Relaxed structures from a DFT study of an adatom of O on free-standing monolayer h-BN

They can include metastable forms and reference structures, such as a clean host or a free molecule. Learned potentials proposed many of the starting structures, and made any amorphous part.

A slab (B81N81O), relaxed in HSE06:
163
Lattice="22.4557 0 0 -11.2278 19.4472 0 0 0 16" pbc="T T F"
B 9.983 0.001 7.046
B 12.477 0 7.037
N 12.476 1.441 7.037
B 11.229 2.161 7.043
B 13.724 2.161 7.045
N 11.228 3.602 7.046
N 13.723 3.601 7.042
B 12.476 4.321 7.041
N 12.475 5.762 7.043
N 14.971 5.762 7.042
B 13.724 6.482 7.041
B 16.219 6.481 7.046
N 13.723 7.923 7.046
N 16.218 7.923 7.038
B -4.99 8.642 7.039
B 14.971 8.642 7.043
N -4.99 10.083 7.034
N -2.495 10.084 7.037
B -6.237 10.801 7.046
B -3.742 10.803 7.032
B -1.247 10.804 7.04
N -3.743 12.245 7.031
N -1.248 12.245 7.028
N 1.248 12.245 7.048
B -4.99 12.963 7.049
B -2.495 12.964 7.028
B 0 12.965 7.033
N -2.496 14.406 7.03
N 0 14.405 7.028
B -1.247 15.126 7.027
B 1.248 15.126 7.038
N -1.248 16.566 7.03
N 1.248 16.566 7.035
B -2.493 17.287 7.049
B 0.001 17.287 7.03
N 0.001 18.727 7.032
N 2.495 18.727 7.048
B 7.491 0.002 7.099
B 14.971 0 7.072
N 7.486 1.442 7.112
N 9.981 1.441 7.052
N 14.97 1.44 7.064
N 17.464 1.441 7.144
B 8.735 2.162 7.082
B 16.219 2.16 7.092
N 8.733 3.602 7.086
N 16.218 3.601 7.076
N 18.712 3.603 7.146
B 7.486 4.323 7.118
B 9.981 4.322 7.065
B 14.972 4.321 7.051
B 17.467 4.321 7.093
N -2.496 5.764 7.111
N 7.485 5.762 7.111
N 9.98 5.762 7.068
N 17.466 5.762 7.066
B -3.742 6.482 7.074
B -1.248 6.482 7.118
B 6.237 6.483 7.127
B 8.733 6.483 7.089
B 11.228 6.482 7.058
N -3.742 7.923 7.05
N -1.247 7.923 7.08
N 1.248 7.923 7.112
N 3.742 7.922 7.124
N 6.238 7.923 7.113
N 8.733 7.923 7.092
N 11.228 7.923 7.067
B -2.495 8.643 7.054
B 0 8.643 7.083
B 2.495 8.643 7.106
B 4.99 8.643 7.113
B 7.485 8.643 7.105
B 9.98 8.643 7.088
B 12.475 8.642 7.064
N 0 10.084 7.057
N 2.495 10.084 7.082
N 4.99 10.084 7.102
N 7.485 10.084 7.112
N 9.98 10.083 7.109
N 12.475 10.083 7.085
N 14.97 10.083 7.052
B 1.248 10.804 7.062
B 3.743 10.804 7.088
B 6.238 10.805 7.112
B 8.732 10.804 7.125
B 11.227 10.803 7.116
B 13.723 10.802 7.081
N -6.237 12.242 7.059
N 3.743 12.245 7.081
N 6.238 12.245 7.121
N 13.723 12.243 7.111
B 2.495 12.965 7.061
B 4.99 12.965 7.104
B 14.972 12.958 7.098
N -7.483 14.4 7.131
N -4.991 14.405 7.065
N 2.495 14.405 7.055
N 4.99 14.405 7.109
B -6.236 15.122 7.114
B -3.742 15.125 7.052
B 3.743 15.126 7.08
N -3.743 16.567 7.065
N 3.742 16.566 7.077
B -4.986 17.287 7.114
B 2.496 17.286 7.051
B 4.99 17.287 7.114
N -4.984 18.728 7.132
N -2.493 18.727 7.059
N 4.988 18.726 7.108
B 5.007 0.005 7.213
B 17.464 0 7.157
N 4.993 1.442 7.237
B 6.241 2.164 7.169
B 18.714 2.161 7.195
N -1.25 3.608 7.229
N 6.239 3.602 7.163
B -2.496 4.323 7.159
B -0.002 4.323 7.236
B 4.99 4.323 7.194
N 0 5.764 7.166
N 2.495 5.761 7.188
N 4.99 5.762 7.159
B 1.246 6.482 7.157
B 3.741 6.482 7.158
N 8.733 12.245 7.156
N 11.228 12.243 7.16
B 7.485 12.966 7.154
B 9.979 12.964 7.191
B 12.474 12.96 7.167
N 7.486 14.406 7.184
N 12.475 14.402 7.235
B 6.237 15.127 7.153
B 13.727 15.109 7.211
N -6.238 16.566 7.151
N 6.237 16.565 7.162
B -7.477 17.282 7.246
B 7.483 17.288 7.232
N 7.478 18.726 7.226
B 19.952 -0.001 7.337
N 19.954 1.445 7.302
B -1.251 2.169 7.338
B 3.746 2.166 7.317
N 1.247 3.602 7.305
N 3.744 3.602 7.261
B 2.492 4.322 7.254
N 9.98 14.404 7.258
B 8.731 15.128 7.251
B 11.225 15.12 7.315
N -8.726 16.552 7.285
N 8.731 16.566 7.301
N -7.47 18.728 7.286
N 2.501 1.442 7.449
B 1.229 2.165 7.435
N 11.229 16.56 7.447
B 9.968 17.3 7.433
B 2.555 0.022 7.473
N -0.015 1.468 7.496
B 12.486 17.224 7.471
N 9.949 18.726 7.495
N -9.912 18.687 7.679
B 22.392 0.037 7.835
O -10.522 19.039 8.973

A slab (B81N81O, charge -1, net moment 1 μB), relaxed in r2SCAN+rVV10:
163
Lattice="22.4948 0 0 -11.2474 19.4811 0 0 0 16" pbc="T T F"
N -3.748 7.937 6.836
N 16.247 7.937 6.837
B -4.997 8.658 6.829
B -2.498 8.657 6.843
N -4.998 10.102 6.823
N -2.499 10.102 6.826
B -6.248 10.824 6.845
B -3.748 10.823 6.822
B -1.249 10.823 6.839
N -3.748 12.266 6.826
N -1.249 12.266 6.832
B -4.999 12.989 6.85
B -2.499 12.988 6.831
B 0 12.987 6.846
N -2.499 14.43 6.841
N 0 14.43 6.844
B -1.25 15.152 6.847
B 9.997 -0.001 6.904
B 12.499 -0.001 6.874
N 9.998 1.443 6.924
N 12.497 1.442 6.882
N 14.998 1.442 6.887
B 11.248 2.163 6.907
B 13.751 2.162 6.881
B 16.255 2.16 6.915
N 11.248 3.607 6.917
N 13.748 3.607 6.879
N 16.248 3.607 6.895
B 12.499 4.328 6.897
B 15.002 4.326 6.876
B 17.504 4.324 6.906
N -2.498 5.774 6.905
N 12.498 5.772 6.899
N 14.998 5.772 6.862
N 17.498 5.772 6.866
B -3.745 6.491 6.867
B -1.247 6.491 6.914
B 11.248 6.494 6.931
B 13.749 6.493 6.877
B 16.25 6.491 6.852
N -1.249 7.939 6.874
N 1.25 7.939 6.933
N 11.248 7.937 6.937
N 13.747 7.937 6.876
B 0.001 8.657 6.89
B 2.498 8.658 6.947
B 12.498 8.66 6.911
B 14.998 8.659 6.855
N 0 10.102 6.865
N 2.499 10.102 6.92
N 12.497 10.102 6.924
N 14.997 10.102 6.861
B 1.25 10.823 6.884
B 3.749 10.823 6.936
B 13.747 10.827 6.902
N -6.248 12.266 6.86
N 1.249 12.266 6.867
N 3.748 12.266 6.917
N 13.747 12.267 6.925
B -7.499 12.991 6.906
B 2.5 12.987 6.886
B 4.999 12.989 6.936
N -7.496 14.429 6.936
N -4.997 14.43 6.871
N 2.498 14.43 6.874
N 4.997 14.429 6.925
B -6.25 15.155 6.92
B -3.75 15.153 6.867
B 1.25 15.152 6.857
B 3.75 15.152 6.895
N -3.747 16.594 6.894
N -1.249 16.595 6.86
N 1.249 16.594 6.857
N 3.747 16.593 6.887
B -5.001 17.317 6.943
B -2.501 17.316 6.889
B 0 17.316 6.863
B 2.501 17.316 6.87
B 5.002 17.316 6.918
N -2.498 18.759 6.915
N 0 18.759 6.875
N 2.499 18.759 6.87
N 4.997 18.758 6.916
B 3.753 19.479 6.889
B 7.496 -0.001 6.963
N 7.498 1.442 6.992
N 17.497 1.442 6.968
B 6.242 2.161 7.043
B 8.745 2.163 6.966
B 18.76 2.157 7.027
N -1.25 3.613 7.036
N 6.248 3.607 7.05
N 8.748 3.607 6.982
N 18.747 3.608 6.965
B -2.492 4.324 6.967
B 0 4.325 7.034
B 7.495 4.327 7.017
B 9.997 4.328 6.953
N 0 5.776 6.966
N 2.499 5.775 7.019
N 4.998 5.773 7.038
N 7.498 5.772 7.014
N 9.998 5.772 6.959
B 1.248 6.492 6.973
B 3.746 6.492 7.016
B 6.245 6.492 7.021
B 8.747 6.493 6.988
N 3.749 7.938 6.985
N 6.248 7.937 7.005
N 8.748 7.937 6.987
B 4.997 8.658 6.987
B 7.497 8.659 6.995
B 9.998 8.66 6.966
N 4.998 10.102 6.967
N 7.498 10.102 6.989
N 9.998 10.102 6.975
B 6.248 10.825 6.975
B 8.748 10.827 6.987
B 11.248 10.828 6.962
N 6.247 12.266 6.965
N 8.747 12.267 6.996
N 11.248 12.267 6.989
B 7.498 12.992 6.984
B 9.998 12.996 7.013
B 12.497 12.996 6.981
N 7.496 14.43 6.988
N 12.498 14.431 7.029
B -8.749 15.158 7.005
B 6.25 15.154 6.956
B 8.749 15.161 7.036
N -6.245 16.594 6.957
N 6.245 16.593 6.956
B -7.502 17.319 7.029
B 7.502 17.319 7.019
N -4.996 18.758 6.98
N 7.493 18.757 7.03
B -6.253 19.479 7.046
B 6.257 19.478 6.97
N 4.999 1.442 7.082
N 19.992 1.445 7.145
B 3.735 2.157 7.139
N 1.249 3.613 7.093
N 3.748 3.608 7.101
B 2.492 4.324 7.072
B 4.992 4.325 7.065
N 9.997 14.431 7.052
B 11.247 15.168 7.093
N -8.743 16.59 7.052
N 8.743 16.593 7.066
N -7.491 18.758 7.073
N 2.499 1.444 7.22
B -1.233 2.156 7.167
B 1.227 2.156 7.218
N 11.246 16.594 7.189
B -9.995 17.327 7.183
B 9.993 17.34 7.195
B -8.756 19.473 7.201
B 8.763 19.47 7.161
N -0.007 1.465 7.305
N -9.972 18.744 7.263
N 9.974 18.753 7.295
B -11.236 19.471 7.754
O -11.014 19.337 9.178

A slab (B81N81O, charge -1, net moment 1 μB), relaxed in HSE06:
163
Lattice="22.4557 0 0 -11.2278 19.4472 0 0 0 16" pbc="T T F"
N 0 10.085 6.847
N 2.495 10.084 6.838
N 4.99 10.084 6.849
B 1.247 10.804 6.836
B 3.742 10.804 6.839
N -1.247 12.245 6.84
N 1.247 12.245 6.828
N 3.742 12.245 6.834
B -2.495 12.965 6.849
B 0 12.965 6.833
B 2.495 12.965 6.832
N -2.494 14.405 6.845
N 0 14.405 6.833
N 2.494 14.405 6.84
B -1.248 15.125 6.84
B 1.248 15.126 6.841
N -1.247 16.565 6.843
B 7.482 -0.002 6.881
B 9.979 -0.001 6.862
B 12.477 -0.001 6.88
B 14.974 -0.002 6.926
N 7.484 1.44 6.889
N 9.98 1.44 6.869
N 12.475 1.44 6.889
N 14.971 1.439 6.936
B 6.229 2.157 6.927
B 8.729 2.159 6.879
B 11.228 2.159 6.88
B 13.726 2.159 6.912
N 6.236 3.601 6.925
N 8.732 3.601 6.882
N 11.228 3.601 6.883
N 13.723 3.601 6.913
B 4.982 4.317 6.942
B 7.48 4.319 6.898
B 9.978 4.32 6.88
B 12.477 4.32 6.896
B 14.975 4.319 6.927
N -2.495 5.764 6.947
N 0 5.766 6.944
N 2.494 5.763 6.925
N 4.988 5.762 6.912
N 7.484 5.762 6.891
N 9.98 5.762 6.879
N 12.475 5.762 6.893
N 14.971 5.762 6.914
N 17.467 5.762 6.93
B -3.739 6.48 6.924
B -1.246 6.48 6.926
B 1.246 6.48 6.913
B 3.738 6.479 6.902
B 6.234 6.48 6.894
B 8.73 6.482 6.88
B 11.228 6.482 6.884
B 13.725 6.482 6.901
B 16.221 6.48 6.913
N -3.742 7.924 6.895
N -1.247 7.925 6.888
N 1.247 7.925 6.874
N 3.742 7.923 6.87
N 6.237 7.923 6.878
N 8.732 7.923 6.875
N 11.228 7.923 6.883
N 13.723 7.923 6.896
N 16.219 7.923 6.897
B -4.989 8.642 6.89
B -2.494 8.642 6.883
B 0 8.642 6.869
B 2.494 8.642 6.859
B 4.988 8.643 6.865
B 7.484 8.644 6.873
B 9.98 8.645 6.879
B 12.476 8.645 6.892
B 14.972 8.644 6.896
N -4.989 10.084 6.88
N -2.495 10.084 6.865
N 7.485 10.085 6.868
N 9.98 10.085 6.885
N 12.475 10.085 6.898
N 14.971 10.084 6.894
B -6.237 10.805 6.888
B -3.742 10.804 6.869
B -1.247 10.804 6.85
B 6.237 10.806 6.858
B 8.733 10.809 6.882
B 11.228 10.81 6.903
B 13.723 10.808 6.903
N -6.236 12.244 6.888
N -3.742 12.244 6.861
N 6.237 12.245 6.861
N 8.732 12.246 6.9
N 11.228 12.246 6.929
N 13.723 12.246 6.916
B -7.485 12.968 6.909
B -4.99 12.966 6.874
B 4.99 12.967 6.853
B 7.486 12.97 6.893
B 9.981 12.974 6.939
B 12.475 12.974 6.944
N -7.483 14.404 6.921
N -4.988 14.404 6.873
N 4.988 14.405 6.869
N 7.484 14.406 6.922
B -6.239 15.127 6.902
B -3.743 15.126 6.859
B 3.744 15.126 6.863
B 6.239 15.129 6.911
N -6.234 16.564 6.912
N -3.741 16.565 6.86
N 1.247 16.565 6.852
N 3.741 16.565 6.884
N 6.234 16.564 6.945
B -4.993 17.286 6.889
B -2.496 17.286 6.853
B 0 17.286 6.851
B 2.496 17.286 6.875
B 4.993 17.286 6.926
N -4.988 18.725 6.898
N -2.494 18.726 6.859
N 0 18.726 6.861
N 2.494 18.726 6.892
N 4.988 18.725 6.949
N 4.989 1.439 6.97
N 17.466 1.439 7.02
B 3.727 2.152 7.035
B 16.226 2.157 6.971
N -1.248 3.607 7.048
N 1.247 3.605 7.036
N 3.741 3.601 6.988
N 16.219 3.6 6.956
N 18.714 3.601 7.017
B -2.488 4.316 7.004
B -0.001 4.317 7.012
B 2.487 4.315 6.982
B 17.473 4.317 6.967
N 9.979 14.407 6.991
N 12.476 14.407 6.987
B -8.733 15.132 6.972
B 8.734 15.136 6.984
B 11.227 15.143 7.045
N -8.728 16.562 7.008
N 8.729 16.565 7.041
B -7.489 17.288 6.974
B 7.489 17.289 7.016
N -7.479 18.724 6.999
B -6.244 19.444 6.955
B 6.245 19.444 7.007
N 2.496 1.441 7.14
B 18.727 2.153 7.073
N 11.228 16.565 7.15
B -9.977 17.299 7.144
N 7.48 18.724 7.052
B -8.742 19.438 7.138
N 19.958 1.442 7.175
B -1.229 2.152 7.177
B 1.226 2.152 7.167
B 9.977 17.309 7.175
N -9.953 18.711 7.237
B 8.749 19.435 7.18
N -0.003 1.462 7.292
N 9.96 18.718 7.298
B -11.208 19.437 7.739
O -10.993 19.315 9.172

A slab (B81N81O, charge -2), relaxed in r2SCAN+rVV10:
163
Lattice="22.4948 0 0 -11.2474 19.4811 0 0 0 16" pbc="T T F"
N 19.965 1.46 6.963
B 18.783 2.143 7.22
N 17.49 1.442 7.43
N 16.242 3.61 7.411
N 18.744 3.613 7.429
B 16.268 2.155 7.468
N 13.743 3.609 7.521
B 15.008 4.323 7.478
B 17.515 4.315 7.466
N 14.994 5.775 7.518
N -8.732 16.585 7.502
N -6.235 16.587 7.547
B -9.993 17.319 7.502
B -7.492 17.313 7.509
N -9.972 18.745 7.454
N -7.482 18.751 7.504
B -11.243 19.479 7.52
B -8.748 19.477 7.503
N 0.007 1.422 7.582
N 2.502 1.433 7.586
N 5.001 1.438 7.611
N 7.499 1.441 7.632
N 9.998 1.442 7.639
N 12.497 1.444 7.625
N 14.995 1.446 7.583
B 6.24 2.159 7.649
B 8.746 2.163 7.643
B 11.251 2.164 7.621
B 13.757 2.163 7.574
N 11.244 3.609 7.602
B 9.994 4.329 7.641
B 12.5 4.328 7.563
N 12.492 5.775 7.572
N 17.493 5.772 7.58
B 11.245 6.495 7.63
B 13.75 6.492 7.561
B 16.253 6.486 7.57
N 13.744 7.94 7.598
N 16.246 7.937 7.62
B 12.496 8.662 7.637
B 14.999 8.656 7.615
N 14.997 10.102 7.633
B 13.748 10.826 7.637
N -6.242 12.262 7.643
N 13.75 12.267 7.626
B -7.494 12.987 7.613
B 12.498 12.998 7.643
N -7.488 14.425 7.575
N -4.989 14.425 7.637
N 12.503 14.432 7.606
B -6.241 15.148 7.582
B -8.743 15.153 7.556
B 11.249 15.175 7.647
N -3.739 16.59 7.639
N 11.258 16.598 7.584
B -4.992 17.312 7.584
N -4.988 18.754 7.579
N -2.493 18.756 7.649
N 10.02 18.765 7.582
B -6.247 19.476 7.56
B -3.746 19.478 7.618
B 10.003 -0.001 7.663
B 12.507 0.001 7.688
B 15.016 0.007 7.697
B 17.538 0.029 7.739
B 1.204 2.131 7.67
B 3.73 2.152 7.651
N 6.241 3.605 7.706
N 8.743 3.608 7.66
B 7.487 4.326 7.706
B 19.992 4.279 7.737
N 9.991 5.775 7.661
B 8.74 6.495 7.726
B 18.749 6.474 7.694
N -3.75 7.931 7.734
N 11.242 7.941 7.659
B -4.995 8.649 7.683
B 9.993 8.665 7.724
N -4.996 10.098 7.697
N 9.994 10.109 7.749
N 12.494 10.106 7.655
B -6.244 10.819 7.657
B 11.245 10.835 7.701
N -3.744 12.262 7.734
N 11.246 12.274 7.7
B -4.993 12.983 7.67
N -2.492 14.427 7.744
B -3.742 15.148 7.671
N -1.243 16.593 7.738
B -2.492 17.314 7.674
B 10.004 17.373 7.669
N 0.004 18.759 7.703
N 2.504 18.764 7.738
N 3.736 3.598 7.758
B 4.976 4.317 7.769
N -2.51 5.756 7.782
N 4.988 5.766 7.842
N 7.49 5.772 7.752
B 6.234 6.489 7.822
N 8.742 7.941 7.762
B -2.501 8.644 7.821
B 7.49 8.663 7.833
N -2.499 10.096 7.821
B -3.746 10.815 7.751
B 8.745 10.838 7.819
N 8.748 12.279 7.839
B -2.495 12.983 7.778
B 9.997 13.013 7.765
N 10 14.447 7.754
B -1.243 15.15 7.779
N 1.254 16.598 7.824
B 0.008 17.318 7.755
B 2.511 17.326 7.824
N 5.008 18.777 7.784
B 20.074 0.236 7.917
B 21.081 1.979 7.916
N 1.228 3.583 7.86
B 2.459 4.299 7.853
N 2.484 5.756 7.93
B -1.266 6.463 7.891
B 3.726 6.477 7.909
N -1.258 7.925 7.899
N 3.74 7.929 7.946
N 6.241 7.937 7.867
B -0.011 8.641 7.94
B 4.987 8.655 7.924
N -0.003 10.095 7.933
N 7.495 10.108 7.866
B -1.25 10.815 7.873
B 6.246 10.834 7.923
N -1.247 12.263 7.852
N 1.251 12.266 7.942
N 6.25 12.278 7.945
B 0.003 12.986 7.886
B 7.502 13.016 7.907
N 0.004 14.43 7.853
N 2.503 14.437 7.935
N 7.505 14.453 7.928
B 1.256 15.157 7.875
B 3.759 15.17 7.942
B 8.755 15.202 7.851
N 3.755 16.608 7.902
N 8.758 16.627 7.859
B 5.018 17.346 7.893
N -1.302 3.551 7.982
B -0.065 4.257 7.95
N -0.024 5.74 7.953
B 1.219 6.459 7.956
N 1.237 7.921 7.969
B 2.485 8.644 7.968
N 2.495 10.097 7.977
N 4.996 10.103 7.95
B 1.246 10.818 7.956
B 3.745 10.825 7.972
N 3.751 12.272 7.977
B 2.502 12.994 7.956
B 5.004 13.007 7.968
N 5.007 14.449 7.969
B 6.264 15.196 7.956
N 6.265 16.632 7.954
B 7.529 17.409 7.951
N 7.521 18.833 7.983
O 20.546 1.125 9.037

A slab (B81N81O, charge -2), relaxed in r2SCAN+rVV10:
163
Lattice="22.4948 0 0 -11.2474 19.4811 0 0 0 16" pbc="T T F"
N -2.498 10.103 6.744
N 0 10.104 6.737
N 2.499 10.103 6.743
B -1.249 10.823 6.734
B 1.25 10.823 6.733
B 3.748 10.823 6.749
N -3.747 12.266 6.744
N -1.249 12.266 6.723
N 1.249 12.266 6.723
N 3.747 12.266 6.744
B -2.499 12.988 6.734
B 0 12.987 6.722
B 2.5 12.988 6.734
N -2.497 14.429 6.738
N 0 14.43 6.723
N 2.497 14.429 6.738
B -1.25 15.152 6.734
B 1.25 15.152 6.734
N -1.248 16.593 6.745
N 1.249 16.593 6.745
N 7.498 1.441 6.836
N 9.998 1.442 6.792
N 12.498 1.442 6.792
N 14.998 1.441 6.838
B 8.742 2.16 6.814
B 11.248 2.162 6.794
B 13.754 2.16 6.815
N 8.747 3.606 6.815
N 11.248 3.607 6.799
N 13.748 3.606 6.816
B 7.49 4.324 6.832
B 9.995 4.326 6.805
B 12.5 4.326 6.805
B 15.005 4.324 6.833
N 4.997 5.773 6.835
N 7.497 5.772 6.814
N 9.997 5.772 6.802
N 12.498 5.772 6.803
N 14.998 5.772 6.816
N 17.498 5.773 6.837
B -3.742 6.49 6.826
B -1.247 6.49 6.833
B 1.247 6.49 6.833
B 3.743 6.49 6.824
B 6.242 6.49 6.813
B 8.744 6.493 6.804
B 11.248 6.494 6.802
B 13.751 6.493 6.805
B 16.253 6.49 6.815
N -3.748 7.939 6.786
N -1.249 7.942 6.782
N 1.25 7.942 6.781
N 3.748 7.939 6.784
N 6.247 7.937 6.79
N 8.747 7.937 6.798
N 11.248 7.937 6.802
N 13.748 7.937 6.799
N 16.248 7.937 6.792
B -4.995 8.658 6.78
B -2.497 8.657 6.77
B 0 8.657 6.766
B 2.498 8.657 6.769
B 4.996 8.658 6.779
B 7.496 8.66 6.792
B 9.997 8.662 6.804
B 12.498 8.662 6.805
B 14.999 8.66 6.793
N -4.997 10.102 6.764
N 4.998 10.102 6.763
N 7.497 10.102 6.791
N 9.998 10.103 6.815
N 12.498 10.103 6.815
N 14.998 10.102 6.791
B -6.247 10.826 6.78
B -3.748 10.823 6.75
B 6.248 10.826 6.779
B 8.748 10.831 6.814
B 11.248 10.833 6.832
B 13.747 10.831 6.814
N -6.246 12.265 6.786
N 6.246 12.265 6.785
N 8.747 12.268 6.836
N 13.748 12.268 6.836
B -7.498 12.995 6.826
B -4.999 12.99 6.77
B 4.999 12.99 6.77
B 7.499 12.995 6.825
N -4.994 14.428 6.782
N 4.995 14.428 6.782
B -6.25 15.156 6.834
B -3.75 15.152 6.767
B 3.75 15.152 6.767
B 6.25 15.156 6.834
N -3.745 16.592 6.782
N 3.745 16.592 6.783
B -5.003 17.316 6.834
B -2.501 17.315 6.77
B 0 17.315 6.751
B 2.502 17.315 6.771
B 5.003 17.316 6.835
N -2.497 18.757 6.786
N 0 18.758 6.765
N 2.498 18.757 6.786
B -3.756 19.477 6.826
B -1.252 19.479 6.78
B 1.252 19.479 6.781
B 3.756 19.477 6.827
N 4.999 1.441 6.94
N 17.496 1.441 6.942
B 6.234 2.157 6.882
B 16.261 2.157 6.883
N 3.747 3.608 6.939
N 6.247 3.606 6.866
N 16.248 3.606 6.868
N 18.748 3.608 6.941
B -2.487 4.321 6.93
B 2.487 4.321 6.929
B 4.985 4.32 6.881
B 17.51 4.32 6.883
N -2.498 5.778 6.854
N 0 5.781 6.864
N 2.499 5.778 6.853
N 11.248 12.268 6.866
B 9.999 13.004 6.882
B 12.497 13.004 6.882
N -7.493 14.428 6.854
N 7.493 14.428 6.855
N 9.996 14.432 6.941
N 12.499 14.432 6.941
B -8.749 15.167 6.93
B 8.749 15.167 6.931
N -6.241 16.591 6.865
N 6.241 16.591 6.866
N -4.994 18.756 6.854
N 4.995 18.756 6.856
B -6.262 19.474 6.93
B 6.262 19.474 6.931
B 3.723 2.149 7.005
B 18.772 2.149 7.007
N -1.25 3.619 6.99
N 1.251 3.619 6.989
B 0 4.322 6.954
B 11.248 15.182 7.007
N -8.738 16.589 6.99
N 8.739 16.589 6.991
B -7.504 17.32 6.954
B 7.505 17.32 6.956
N -7.488 18.755 6.99
N 7.488 18.755 6.991
N 2.501 1.444 7.12
N 19.994 1.444 7.122
B -1.217 2.148 7.143
B 1.218 2.148 7.142
N 11.248 16.593 7.122
B -9.995 17.352 7.143
B 9.996 17.352 7.144
B -8.778 19.461 7.142
B 8.778 19.461 7.144
N 0 1.474 7.271
N -9.971 18.744 7.272
N 9.971 18.744 7.273
B 0.001 0.001 7.946
O 0.002 0.002 9.278

A slab (B81N81O, charge -2), relaxed in HSE06:
163
Lattice="22.4557 0 0 -11.2278 19.4472 0 0 0 16" pbc="T T F"
N 19.93 1.458 6.967
B 18.75 2.14 7.228
N 17.458 1.44 7.434
N 16.213 3.604 7.425
N 18.71 3.607 7.435
B 16.238 2.151 7.476
N 13.719 3.603 7.537
B 14.981 4.316 7.495
B 17.484 4.308 7.476
N 14.967 5.765 7.537
N -8.716 16.556 7.512
B -9.975 17.288 7.507
B -7.478 17.283 7.519
N -9.953 18.712 7.458
N -7.468 18.718 7.513
B -11.222 19.445 7.522
B -8.732 19.442 7.508
N 0.007 1.42 7.581
N 2.499 1.43 7.586
N 4.993 1.435 7.617
N 7.486 1.438 7.642
N 12.474 1.441 7.636
N 14.968 1.443 7.59
B 11.231 2.16 7.634
B 13.733 2.159 7.586
N 11.224 3.603 7.617
B 12.478 4.32 7.58
N 12.47 5.765 7.59
N 17.462 5.763 7.59
B 11.225 6.484 7.643
B 13.726 6.481 7.579
B 16.224 6.475 7.585
N 13.72 7.926 7.615
N 16.217 7.923 7.635
B 14.973 8.641 7.631
N 14.971 10.084 7.648
N 13.726 12.245 7.639
B -7.481 12.964 7.626
N -7.475 14.399 7.588
N -4.98 14.399 7.645
N 12.481 14.406 7.615
B -8.727 15.126 7.567
B -6.23 15.122 7.593
B 11.23 15.148 7.65
N -6.224 16.558 7.558
N -3.732 16.561 7.646
N 11.239 16.568 7.584
B -4.983 17.282 7.594
N -4.979 18.721 7.589
N 10.003 18.731 7.581
B -6.236 19.442 7.569
B -3.739 19.444 7.628
B 9.986 -0.001 7.671
B 12.485 0.001 7.694
B 14.989 0.007 7.699
B 17.507 0.028 7.738
N 9.98 1.44 7.651
B 1.202 2.127 7.668
B 3.724 2.148 7.651
B 6.23 2.156 7.655
B 8.731 2.159 7.653
N 6.23 3.598 7.709
N 8.728 3.602 7.67
B 7.474 4.319 7.711
B 9.977 4.321 7.652
B 19.957 4.272 7.738
N 9.974 5.765 7.671
B 8.724 6.484 7.73
B 18.716 6.463 7.699
N -3.744 7.918 7.738
N 11.222 7.927 7.67
B -4.986 8.634 7.692
B 9.975 8.65 7.729
B 12.474 8.647 7.651
N -4.988 10.081 7.705
N 12.473 10.088 7.667
B -6.234 10.8 7.668
B 11.225 10.815 7.709
B 13.724 10.807 7.651
N -6.232 12.241 7.655
N -3.737 12.24 7.735
N 11.227 12.253 7.707
B -4.984 12.96 7.677
B 12.476 12.974 7.653
N -2.488 14.401 7.742
B -3.735 15.121 7.676
N -1.241 16.564 7.737
B -2.488 17.284 7.679
B 9.987 17.343 7.668
N -2.489 18.724 7.657
N 0.004 18.726 7.707
N 2.499 18.731 7.74
N 3.73 3.592 7.755
B 2.456 4.292 7.847
B 4.968 4.31 7.767
N -2.505 5.747 7.782
N 4.979 5.756 7.836
N 7.477 5.762 7.754
B 6.223 6.478 7.817
N 8.726 7.927 7.763
B -2.497 8.629 7.818
B 7.477 8.648 7.828
N -2.495 10.079 7.816
N 9.976 10.091 7.752
B -3.739 10.797 7.752
B 8.73 10.819 7.816
N -1.245 12.241 7.841
N 8.732 12.257 7.834
B -2.49 12.96 7.774
B 9.979 12.99 7.766
N 0.004 14.405 7.842
N 9.982 14.421 7.753
B -1.241 15.124 7.775
B 8.739 15.175 7.846
N 1.252 16.568 7.818
B 0.008 17.287 7.755
B 2.507 17.295 7.82
N 4.998 18.744 7.781
B 20.041 0.236 7.918
B 21.044 1.973 7.917
N 1.226 3.577 7.856
B -0.065 4.25 7.946
N -0.023 5.731 7.946
N 2.479 5.746 7.92
B 1.218 6.448 7.945
B -1.263 6.452 7.886
B 3.72 6.466 7.899
N -1.255 7.912 7.892
N 3.733 7.916 7.933
N 6.23 7.923 7.859
B -0.01 8.626 7.928
B 4.979 8.64 7.911
N -0.003 10.077 7.919
N 4.987 10.086 7.935
N 7.482 10.09 7.859
B -1.248 10.796 7.862
B 1.244 10.799 7.938
B 6.234 10.815 7.911
N 1.249 12.244 7.925
N 6.239 12.256 7.932
B 0.003 12.963 7.872
B 2.498 12.971 7.939
B 7.488 12.993 7.898
N 2.499 14.411 7.92
N 7.491 14.427 7.919
B 1.254 15.13 7.863
B 3.752 15.143 7.928
B 6.252 15.169 7.945
N 3.748 16.578 7.893
N 6.253 16.602 7.945
N 8.743 16.597 7.855
B 5.009 17.315 7.887
B 7.515 17.379 7.946
N -1.299 3.545 7.98
N 1.236 7.907 7.955
B 2.481 8.63 7.953
N 2.491 10.079 7.959
B 3.738 10.806 7.955
N 3.744 12.25 7.959
B 4.995 12.984 7.953
N 4.998 14.424 7.955
N 7.508 18.8 7.981
O 20.514 1.121 9.033
